Relaxed crystal structures

Tl4P2O7 (P-3), no spin, relaxed in r2SCAN:
{"group": "P-3", "cell": {"a": 10.098, "c": 7.469}, "sites": [["Tl", "6g", 0.0056, 0.3357, 0.0593], ["Tl", "6g", 0.0316, 0.3484, 0.5803], ["P", "2c", 0, 0, 0.2176], ["P", "2d", "1/3", "2/3", 0.2253], ["P", "2d", "1/3", "2/3", 0.7907], ["O", "1a", 0, 0, 0], ["O", "2d", "1/3", "2/3", 0.0068], ["O", "6g", 0.0079, 0.8589, 0.7266], ["O", "6g", 0.1869, 0.5223, 0.2795], ["O", "6g", 0.1906, 0.6708, 0.7327]]}

Tl32BiO3(PO4)(P2O7)7 (P3m1), relaxed in r2SCAN:
{"group": "P3m1", "cell": {"a": 11.7, "c": 14.928}, "sites": [["Bi", "1a", 0, 0, 0.1305], ["P", "1a", 0, 0, 0.3898], ["P", "1a", 0, 0, 0.6076], ["P", "1a", 0, 0, 0.8831], ["P", "3d", 0.4998, 0.5002, 0.1076], ["P", "3d", 0.5016, 0.4984, 0.3923], ["P", "3d", 0.5008, 0.4992, 0.6097], ["P", "3d", 0.5005, 0.4995, 0.8901], ["Tl", "1c", "2/3", "1/3", 0.0304], ["Tl", "1c", "2/3", "1/3", 0.3035], ["Tl", "1c", "2/3", "1/3", 0.5351], ["Tl", "1c", "2/3", "1/3", 0.7925], ["Tl", "3d", 0.1703, 0.8297, 0.029], ["Tl", "3d", 0.1694, 0.8306, 0.294], ["Tl", "3d", 0.1669, 0.8331, 0.5299], ["Tl", "3d", 0.1653, 0.8347, 0.7904], ["Tl", "1b", "1/3", "2/3", 0.9684], ["Tl", "1b", "1/3", "2/3", 0.7098], ["Tl", "1b", "1/3", "2/3", 0.4718], ["Tl", "1b", "1/3", "2/3", 0.2087], ["Tl", "3d", 0.8366, 0.1634, 0.9654], ["Tl", "3d", 0.8334, 0.1666, 0.7076], ["Tl", "3d", 0.835, 0.165, 0.4693], ["Tl", "3d", 0.8219, 0.1781, 0.2097], ["O", "1a", 0, 0, 0.9899], ["O", "1a", 0, 0, 0.4983], ["O", "3d", 0.5024, 0.4976, -0.001], ["O", "3d", 0.5051, 0.4949, 0.5008], ["O", "3d", 0.0953, 0.9047, 0.1559], ["O", "3d", 0.572, 0.428, 0.1379], ["O", "6e", 0.5713, 0.9266, 0.1351], ["O", "3d", 0.0724, 0.9276, 0.6353], ["O", "3d", 0.5725, 0.4275, 0.6409], ["O", "6e", 0.5724, 0.9279, 0.6358], ["O", "3d", 0.9278, 0.0722, 0.3607], ["O", "3d", 0.4288, 0.5712, 0.367], ["O", "6e", 0.4295, 0.0754, 0.3627], ["O", "3d", 0.9275, 0.0725, 0.8532], ["O", "3d", 0.4279, 0.5721, 0.8635], ["O", "6e", 0.4278, 0.0728, 0.8615]]}

Tl31Bi(P2O7)8 (P1), relaxed in r2SCAN:
{"group": "P1", "cell": {"a": 11.526, "b": 11.945, "c": 14.986, "alpha": 89.54, "beta": 89.91, "gamma": 119.73}, "sites": [["Bi", "1a", 0.6931, 0.3854, 0.002], ["Tl", "1a", 0.1666, 0.337, 0.0248], ["Tl", "1a", 0.1641, 0.8379, 0.0319], ["Tl", "1a", 0.6721, 0.8368, 0.0335], ["Tl", "1a", 0.1523, 0.2937, 0.2846], ["Tl", "1a", 0.6783, 0.3798, 0.284], ["Tl", "1a", 0.1738, 0.8064, 0.2927], ["Tl", "1a", 0.6632, 0.8512, 0.293], ["Tl", "1a", 0.1655, 0.3355, 0.5204], ["Tl", "1a", 0.666, 0.3342, 0.5365], ["Tl", "1a", 0.1626, 0.8321, 0.528], ["Tl", "1a", 0.667, 0.8291, 0.5306], ["Tl", "1a", 0.1699, 0.3578, 0.7833], ["Tl", "1a", 0.6362, 0.2739, 0.7867], ["Tl", "1a", 0.1529, 0.8602, 0.7942], ["Tl", "1a", 0.6884, 0.8307, 0.7918], ["Tl", "1a", 0.3451, 0.1666, 0.9843], ["Tl", "1a", 0.8181, 0.1648, 0.98], ["Tl", "1a", 0.3296, 0.6559, 0.9647], ["Tl", "1a", 0.8442, 0.6887, 0.9757], ["Tl", "1a", 0.308, 0.1776, 0.7067], ["Tl", "1a", 0.8384, 0.1433, 0.7076], ["Tl", "1a", 0.3365, 0.6972, 0.7107], ["Tl", "1a", 0.8214, 0.6287, 0.7125], ["Tl", "1a", 0.3354, 0.1659, 0.4693], ["Tl", "1a", 0.8308, 0.1672, 0.4671], ["Tl", "1a", 0.3322, 0.6627, 0.4792], ["Tl", "1a", 0.8329, 0.6668, 0.4663], ["Tl", "1a", 0.3492, 0.1403, 0.2117], ["Tl", "1a", 0.8067, 0.1803, 0.2085], ["Tl", "1a", 0.3305, 0.627, 0.2165], ["Tl", "1a", 0.8518, 0.7144, 0.2084], ["P", "1a", 0.0049, 0.0156, 0.1075], ["P", "1a", 0.4921, -0.0198, 0.1144], ["P", "1a", 1.0031, 0.5136, 0.1046], ["P", "1a", 0.5112, 0.5117, 0.105], ["P", "1a", -0.0016, -0.0032, 0.3902], ["P", "1a", 0.4988, 0, 0.3932], ["P", "1a", -0.0077, 0.4939, 0.3927], ["P", "1a", 0.5009, 0.4972, 0.3933], ["P", "1a", 0.0016, 0.0005, 0.6055], ["P", "1a", 0.5019, 0.0019, 0.6073], ["P", "1a", -0.003, 0.4957, 0.6074], ["P", "1a", 0.5006, 0.4991, 0.6087], ["P", "1a", 0.0086, 0.0257, 0.8907], ["P", "1a", 0.4906, -0.0158, 0.8978], ["P", "1a", -0.0031, 0.5173, 0.8964], ["P", "1a", 0.5174, 0.5124, 0.8963], ["O", "1a", -0.004, 0.0142, -0.0007], ["O", "1a", 0.4877, -0.0339, 0.0056], ["O", "1a", 0.0378, 0.5574, 0.0003], ["O", "1a", 0.5208, 0.5533, 0.0005], ["O", "1a", -0.0078, -0.0163, 0.4985], ["O", "1a", 0.5136, 0.0245, 0.5], ["O", "1a", -0.0303, 0.4813, 0.5002], ["O", "1a", 0.5197, 0.4984, 0.5008], ["O", "1a", 0.0834, 0.9488, 0.1339], ["O", "1a", 0.075, 0.157, 0.1341], ["O", "1a", 0.8603, 0.941, 0.1404], ["O", "1a", 0.559, 0.9039, 0.1451], ["O", "1a", 0.5694, 0.1214, 0.1382], ["O", "1a", 0.3454, 0.9174, 0.1435], ["O", "1a", 0.081, 0.447, 0.131], ["O", "1a", 0.0488, 0.642, 0.1495], ["O", "1a", 0.851, 0.4195, 0.1108], ["O", "1a", 0.5738, 0.4243, 0.1132], ["O", "1a", 0.5896, 0.6416, 0.1499], ["O", "1a", 0.3641, 0.4407, 0.1311], ["O", "1a", 0.0778, 0.934, 0.6374], ["O", "1a", 0.0771, 0.1445, 0.6258], ["O", "1a", 0.857, 0.9371, 0.638], ["O", "1a", 0.5829, 0.9371, 0.6319], ["O", "1a", 0.5626, 0.1389, 0.6426], ["O", "1a", 0.3544, 0.9176, 0.6306], ["O", "1a", 0.0694, 0.4217, 0.6297], ["O", "1a", 0.0791, 0.6389, 0.6275], ["O", "1a", 0.8559, 0.4334, 0.6468], ["O", "1a", 0.5783, 0.4359, 0.6452], ["O", "1a", 0.5608, 0.6398, 0.6345], ["O", "1a", 0.3513, 0.4181, 0.6281], ["O", "1a", 0.9214, 0.0653, 0.3646], ["O", "1a", 0.9317, 0.8576, 0.3592], ["O", "1a", 0.1455, 0.0761, 0.3644], ["O", "1a", 0.4238, 0.0679, 0.3614], ["O", "1a", 0.4222, 0.8553, 0.3772], ["O", "1a", 0.6426, 0.0626, 0.359], ["O", "1a", 0.915, 0.5598, 0.3603], ["O", "1a", 0.9311, 0.3557, 0.3603], ["O", "1a", 0.1417, 0.5757, 0.3743], ["O", "1a", 0.428, 0.5711, 0.3725], ["O", "1a", 0.4239, 0.3561, 0.3662], ["O", "1a", 0.6446, 0.5639, 0.3576], ["O", "1a", 0.9387, 0.1009, 0.8638], ["O", "1a", 0.9376, 0.8883, 0.8559], ["O", "1a", 0.1576, 0.0963, 0.8685], ["O", "1a", 0.4162, 0.0565, 0.8752], ["O", "1a", 0.4199, 0.8469, 0.8623], ["O", "1a", 0.6372, 0.06, 0.8693], ["O", "1a", 0.962, 0.6161, 0.8603], ["O", "1a", 0.8772, 0.3801, 0.8997], ["O", "1a", 0.1234, 0.5295, 0.8556], ["O", "1a", 0.4034, 0.5251, 0.857], ["O", "1a", 0.4975, 0.3759, 0.8989], ["O", "1a", 0.654, 0.6113, 0.8594]]}

Tl4P2O7 (C2/c), no spin, relaxed in r2SCAN:
{"group": "C2/c", "cell": {"a": 17.991, "b": 5.863, "c": 10.045, "beta": 123.92}, "sites": [["Tl", "8f", 0.0295, 0.2479, 0.4462], ["Tl", "8f", 0.2092, 0.2941, 0.2927], ["P", "8f", 0.1087, 0.2446, 0.8597], ["O", "4e", 0, 0.77, 0.25], ["O", "8f", 0.1337, 0.459, 0.9621], ["O", "8f", 0.137, 0.2586, 0.7423], ["O", "8f", 0.1391, 0.0262, 0.9587]]}

Tl31Bi(P2O7)8 (Cm), relaxed in r2SCAN:
{"group": "Cm", "cell": {"a": 20.715, "b": 11.62, "c": 15.045, "beta": 91.07}, "sites": [["Bi", "2a", 0.7325, 0, 0.263], ["Tl", "2a", 0.6668, 0, 0.021], ["Tl", "2a", 0.6609, 0, 0.5102], ["Tl", "2a", 0.6405, 0, 0.776], ["Tl", "2a", 0.1752, 0, 0.0277], ["Tl", "2a", 0.1411, 0, 0.2913], ["Tl", "2a", 0.1665, 0, 0.5381], ["Tl", "2a", 0.1907, 0, 0.7953], ["Tl", "4b", 0.9224, 0.2493, 0.0225], ["Tl", "4b", 0.9257, 0.2752, 0.2827], ["Tl", "4b", 0.913, 0.2517, 0.5323], ["Tl", "4b", 0.9206, 0.2292, 0.7872], ["Tl", "2a", 0.8369, 0, 0.9744], ["Tl", "2a", 0.8092, 0, 0.7164], ["Tl", "2a", 0.8311, 0, 0.4885], ["Tl", "2a", 0.8844, 0, 0.2146], ["Tl", "2a", 0.3399, 0, 0.976], ["Tl", "2a", 0.3506, 0, 0.7106], ["Tl", "2a", 0.3302, 0, 0.4606], ["Tl", "2a", 0.3148, 0, 0.2115], ["Tl", "4b", 0.0871, 0.2476, 0.9657], ["Tl", "4b", 0.0883, 0.2255, 0.7103], ["Tl", "4b", 0.0782, 0.2447, 0.4766], ["Tl", "4b", 0.0981, 0.3064, 0.2258], ["P", "2a", 0.0178, 0, 0.0957], ["P", "2a", -0.0028, 0, 0.4006], ["P", "2a", 0.0023, 0, 0.6134], ["P", "2a", 0.0093, 0, 0.8856], ["P", "2a", 0.4992, 0, 0.1029], ["P", "2a", 0.4935, 0, 0.3954], ["P", "2a", 0.4951, 0, 0.6088], ["P", "2a", 0.4965, 0, 0.8879], ["P", "4b", 0.2562, 0.2598, 0.1053], ["P", "4b", 0.2444, 0.2433, 0.3969], ["P", "4b", 0.2513, 0.2476, 0.6085], ["P", "4b", 0.25, 0.2578, 0.8927], ["O", "2a", 0.0317, 0, -0.0105], ["O", "2a", 0.0133, 0, 0.5067], ["O", "2a", 0.4907, 0, -0.0042], ["O", "2a", 0.4821, 0, 0.5012], ["O", "4b", 0.2426, 0.2791, 0], ["O", "4b", 0.2565, 0.2204, 0.502], ["O", "2a", 0.086, 0, 0.1354], ["O", "4b", 0.9806, 0.1095, 0.1156], ["O", "2a", 0.5718, 0, 0.1232], ["O", "4b", 0.4666, 0.1097, 0.1344], ["O", "4b", 0.3277, 0.2743, 0.125], ["O", "4b", 0.2148, 0.3574, 0.1447], ["O", "4b", 0.2299, 0.1419, 0.1291], ["O", "2a", 0.0718, 0, 0.6501], ["O", "4b", 0.966, 0.1097, 0.6357], ["O", "2a", 0.5675, 0, 0.6251], ["O", "4b", 0.4611, 0.1085, 0.6407], ["O", "4b", 0.3214, 0.2469, 0.6413], ["O", "4b", 0.2186, 0.3639, 0.619], ["O", "4b", 0.2117, 0.1475, 0.644], ["O", "2a", 0.9242, 0, 0.3882], ["O", "4b", 0.0293, 0.1088, 0.3659], ["O", "2a", 0.4251, 0, 0.355], ["O", "4b", 0.5293, 0.1101, 0.3727], ["O", "4b", 0.1728, 0.2286, 0.3766], ["O", "4b", 0.2668, 0.3676, 0.3799], ["O", "4b", 0.287, 0.1538, 0.3536], ["O", "2a", 0.9359, 0, 0.8778], ["O", "4b", 0.039, 0.1106, 0.8501], ["O", "2a", 0.4262, 0, 0.8562], ["O", "4b", 0.5334, 0.1084, 0.863], ["O", "4b", 0.1806, 0.2627, 0.8578], ["O", "4b", 0.2918, 0.3576, 0.8623], ["O", "4b", 0.2813, 0.1407, 0.8791]]}

Tl23Cd(P2O7)6 (R3), relaxed in r2SCAN:
{"group": "R3", "cell": {"a": 20.204, "c": 22.282}, "sites": [["Cd", "3a", 0, 0, 0.026], ["Cd", "3a", 0, 0, 0.5154], ["Tl", "3a", 0, 0, 0.1933], ["Tl", "3a", 0, 0, 0.3537], ["Tl", "3a", 0, 0, 0.6896], ["Tl", "3a", 0, 0, 0.8933], ["Tl", "9b", 0.1746, 0.8399, 0.0181], ["Tl", "9b", 0.8307, 0.1586, 0.0169], ["Tl", "9b", 0.5026, -0.0052, 0.0166], ["Tl", "9b", 0.1626, 0.8433, 0.1908], ["Tl", "9b", 0.823, 0.1674, 0.1916], ["Tl", "9b", 0.5215, 0.0091, 0.1919], ["Tl", "9b", 0.8364, 0.0043, 0.3152], ["Tl", "9b", 0.8316, 0.0023, 0.6416], ["Tl", "9b", 0.84, -0.0043, 0.9863], ["Tl", "9b", 0.335, -0.0102, 0.3113], ["Tl", "9b", 0.839, 0.0107, 0.1409], ["Tl", "9b", 0.8288, 0.0054, 0.4718], ["Tl", "9b", 0.8576, -0.0003, 0.8086], ["Tl", "9b", 0.3486, 0.0023, 0.1373], ["P", "9b", 0.1701, 0.0015, 0.0729], ["P", "9b", 0.158, -0.0029, 0.41], ["P", "9b", 0.1644, -0.0023, 0.7341], ["P", "9b", 0.6672, -0.0021, 0.0722], ["P", "9b", 0.1603, -0.0033, 0.2652], ["P", "9b", 0.1503, -0.0059, 0.5903], ["P", "9b", 0.1719, 0.0022, 0.9276], ["P", "9b", 0.6698, 0.0034, 0.2609], ["O", "9b", 0.178, -0.0001, 0], ["O", "9b", 0.1456, -0.0031, 0.3375], ["O", "9b", 0.1429, -0.0041, 0.6634], ["O", "9b", 0.6648, 0.0072, -0.0003], ["O", "9b", 0.0951, -0.0014, 0.0873], ["O", "9b", 0.1726, 0.9309, 0.0938], ["O", "9b", 0.2397, 0.0762, 0.0925], ["O", "9b", 0.0852, -0.0066, 0.4351], ["O", "9b", 0.1636, 0.9265, 0.4245], ["O", "9b", 0.2305, 0.0714, 0.4248], ["O", "9b", 0.0994, 0.0023, 0.7649], ["O", "9b", 0.1636, 0.9238, 0.7486], ["O", "9b", 0.2423, 0.0678, 0.7452], ["O", "9b", 0.5949, -0.0036, 0.0938], ["O", "9b", 0.6661, 0.9234, 0.0849], ["O", "9b", 0.7408, 0.0679, 0.0928], ["O", "9b", 0.2309, -0.0101, 0.255], ["O", "9b", 0.1683, 0.0715, 0.2428], ["O", "9b", 0.0878, 0.9269, 0.2422], ["O", "9b", 0.2347, 0.0291, 0.5766], ["O", "9b", 0.1143, 0.0415, 0.5683], ["O", "9b", 0.102, 0.9104, 0.5731], ["O", "9b", 0.2439, 0.0042, 0.9044], ["O", "9b", 0.1686, 0.0739, 0.912], ["O", "9b", 0.0993, 0.9287, 0.9098], ["O", "9b", 0.7439, 0.0054, 0.2442], ["O", "9b", 0.6712, 0.0775, 0.246], ["O", "9b", 0.5988, 0.9331, 0.2363]]}

Tl31Cu(P2O7)8 (P3), relaxed in r2SCAN:
{"group": "P3", "cell": {"a": 11.658, "c": 14.908}, "sites": [["Cu", "1c", "2/3", "1/3", 0.1188], ["P", "1a", 0, 0, 0.1104], ["P", "1a", 0, 0, 0.3902], ["P", "1a", 0, 0, 0.6082], ["P", "1a", 0, 0, 0.8924], ["P", "3d", 0.5044, 0.5081, 0.1005], ["P", "3d", 0.4991, 0.4953, 0.3918], ["P", "3d", 0.499, 0.4962, 0.6089], ["P", "3d", 0.5, 0.5046, 0.8877], ["Tl", "1c", "2/3", "1/3", 0.3053], ["Tl", "1c", "2/3", "1/3", 0.5383], ["Tl", "1c", "2/3", "1/3", 0.8031], ["Tl", "3d", 0.1627, 0.8307, 0.0293], ["Tl", "3d", 0.1884, 0.8562, 0.2912], ["Tl", "3d", 0.1648, 0.8332, 0.5277], ["Tl", "3d", 0.1428, 0.813, 0.7895], ["Tl", "1b", "1/3", "2/3", 0.9568], ["Tl", "1b", "1/3", "2/3", 0.7044], ["Tl", "1b", "1/3", "2/3", 0.4738], ["Tl", "1b", "1/3", "2/3", 0.2095], ["Tl", "3d", 0.8323, 0.1703, 0.9766], ["Tl", "3d", 0.8556, 0.1884, 0.7132], ["Tl", "3d", 0.8331, 0.1665, 0.4706], ["Tl", "3d", 0.8162, 0.1441, 0.2087], ["O", "1a", 0, 0, 0.0022], ["O", "1a", 0, 0, 0.499], ["O", "3d", 0.4867, 0.5273, -0.0057], ["O", "3d", 0.5013, 0.4827, 0.5002], ["O", "3d", 0.0643, 0.9194, 0.1391], ["O", "3d", 0.5977, 0.4537, 0.1078], ["O", "3d", 0.5624, 0.6476, 0.1388], ["O", "3d", 0.3647, 0.4149, 0.1349], ["O", "3d", 0.0789, 0.9338, 0.6359], ["O", "3d", 0.5694, 0.4247, 0.6441], ["O", "3d", 0.5745, 0.6436, 0.6309], ["O", "3d", 0.3533, 0.4286, 0.635], ["O", "3d", 0.9351, 0.0801, 0.3622], ["O", "3d", 0.4236, 0.5666, 0.3691], ["O", "3d", 0.4315, 0.3522, 0.3589], ["O", "3d", 0.6441, 0.5736, 0.3628], ["O", "3d", 0.9224, 0.0678, 0.8653], ["O", "3d", 0.4322, 0.5741, 0.8453], ["O", "3d", 0.4265, 0.356, 0.8698], ["O", "3d", 0.6471, 0.5695, 0.8663]]}

Tl23Hg(P2O7)6 (P3), relaxed in r2SCAN:
{"group": "P3", "cell": {"a": 11.677, "c": 22.42}, "sites": [["Hg", "1c", "2/3", "1/3", 0.0695], ["Hg", "1b", "1/3", "2/3", 0.6577], ["Tl", "1c", "2/3", "1/3", 0.2129], ["Tl", "1c", "2/3", "1/3", 0.3554], ["Tl", "1c", "2/3", "1/3", 0.5288], ["Tl", "1c", "2/3", "1/3", 0.6837], ["Tl", "1c", "2/3", "1/3", 0.8531], ["Tl", "1b", "1/3", "2/3", 0.1353], ["Tl", "1b", "1/3", "2/3", 0.3112], ["Tl", "1b", "1/3", "2/3", 0.4828], ["Tl", "1b", "1/3", "2/3", 0.7949], ["Tl", "1b", "1/3", "2/3", 0.9846], ["Tl", "3d", 0.1624, 0.8384, 0.0135], ["Tl", "3d", 0.2006, 0.8589, 0.1954], ["Tl", "3d", 0.1682, 0.832, 0.3558], ["Tl", "3d", 0.1491, 0.8083, 0.5302], ["Tl", "3d", 0.1726, 0.8277, 0.6843], ["Tl", "3d", 0.1479, 0.8093, 0.8569], ["Tl", "3d", 0.815, 0.1294, 0.1431], ["Tl", "3d", 0.8348, 0.163, 0.3179], ["Tl", "3d", 0.8572, 0.1838, 0.4773], ["Tl", "3d", 0.8345, 0.165, 0.6481], ["Tl", "3d", 0.8573, 0.1809, 0.8034], ["Tl", "3d", 0.8282, 0.169, 0.9774], ["P", "1a", 0, 0, 0.0728], ["P", "1a", 0, 0, 0.2607], ["P", "1a", 0, 0, 0.4057], ["P", "1a", 0, 0, 0.5939], ["P", "1a", 0, 0, 0.7386], ["P", "1a", 0, 0, 0.9279], ["P", "3d", 0.5022, 0.5038, 0.0685], ["P", "3d", 0.4964, 0.497, 0.2624], ["P", "3d", 0.4953, 0.4978, 0.4065], ["P", "3d", 0.502, 0.4985, 0.5935], ["P", "3d", 0.5015, 0.499, 0.7383], ["P", "3d", 0.5077, 0.5007, 0.927], ["O", "1a", 0, 0, 0.0008], ["O", "1a", 0, 0, 0.3329], ["O", "1a", 0, 0, 0.666], ["O", "3d", 0.5281, 0.4889, 0.9993], ["O", "3d", 0.4809, 0.4995, 0.334], ["O", "3d", 0.5, 0.5007, 0.6662], ["O", "3d", 0.0704, 0.9254, 0.0918], ["O", "3d", 0.5868, 0.4546, 0.1006], ["O", "3d", 0.5541, 0.6484, 0.0831], ["O", "3d", 0.3563, 0.4162, 0.0822], ["O", "3d", 0.0782, 0.9334, 0.4241], ["O", "3d", 0.5681, 0.4234, 0.4207], ["O", "3d", 0.5733, 0.6424, 0.4252], ["O", "3d", 0.3527, 0.4271, 0.4282], ["O", "3d", 0.0782, 0.9332, 0.757], ["O", "3d", 0.5737, 0.4257, 0.7561], ["O", "3d", 0.5761, 0.6437, 0.758], ["O", "3d", 0.357, 0.4283, 0.758], ["O", "3d", 0.9357, 0.0805, 0.2421], ["O", "3d", 0.4247, 0.566, 0.2378], ["O", "3d", 0.4322, 0.3517, 0.2447], ["O", "3d", 0.644, 0.5736, 0.2479], ["O", "3d", 0.9213, 0.0663, 0.5752], ["O", "3d", 0.432, 0.5708, 0.5725], ["O", "3d", 0.4277, 0.3521, 0.5762], ["O", "3d", 0.6479, 0.5662, 0.5762], ["O", "3d", 0.9204, 0.0654, 0.9099], ["O", "3d", 0.4363, 0.5778, 0.9183], ["O", "3d", 0.427, 0.3577, 0.9063], ["O", "3d", 0.6491, 0.571, 0.9039]]}
